Relaxed structures from a DFT study of the gas-phase insertion SiCl(CH3)3 + SiH2 → CH3SiH2SiCl(CH3)CH3

They can include metastable forms and fragments. Learned potentials proposed many of the starting structures.

A free molecule (3 C, 1 Cl, 11 H and 2 Si atoms, singlet), relaxed in ωB97X-D3(BJ):
17
pbc="F F F"
C 0.492 -1.719 2.019
H -0.12 -1.064 2.66
H -0.165 -2.501 1.608
H 1.254 -2.201 2.65
Si 1.273 -0.738 0.626
H 2.141 0.346 1.176
H 2.136 -1.616 -0.215
Si -0.384 0.197 -0.713
C 0.272 0.98 -2.271
H 0.866 0.261 -2.855
H 0.918 1.838 -2.023
H -0.554 1.34 -2.904
C -1.468 1.384 0.232
H -1.895 0.906 1.127
H -2.299 1.738 -0.398
H -0.881 2.259 0.556
Cl -1.585 -1.412 -1.276

The reactants' complex (3 C, 1 Cl, 11 H and 2 Si atoms, singlet), relaxed in ωB97X-D3(BJ):
17
pbc="F F F"
C 2.134 0.773 -0.381
H 2.885 0.419 0.345
H 2.115 1.873 -0.342
H 2.46 0.466 -1.386
Si 0.471 0.057 0.035
C 0.413 -1.783 -0.155
H 1.065 -2.254 0.6
H -0.613 -2.152 -0.009
H 0.761 -2.091 -1.153
C -0.187 0.667 1.655
H 0.45 0.298 2.476
H -1.211 0.302 1.818
H -0.194 1.767 1.69
Cl -0.811 0.857 -1.469
Si -2.96 -0.131 -0.757
H -3.254 -0.348 -2.23
H -3.523 1.28 -0.736
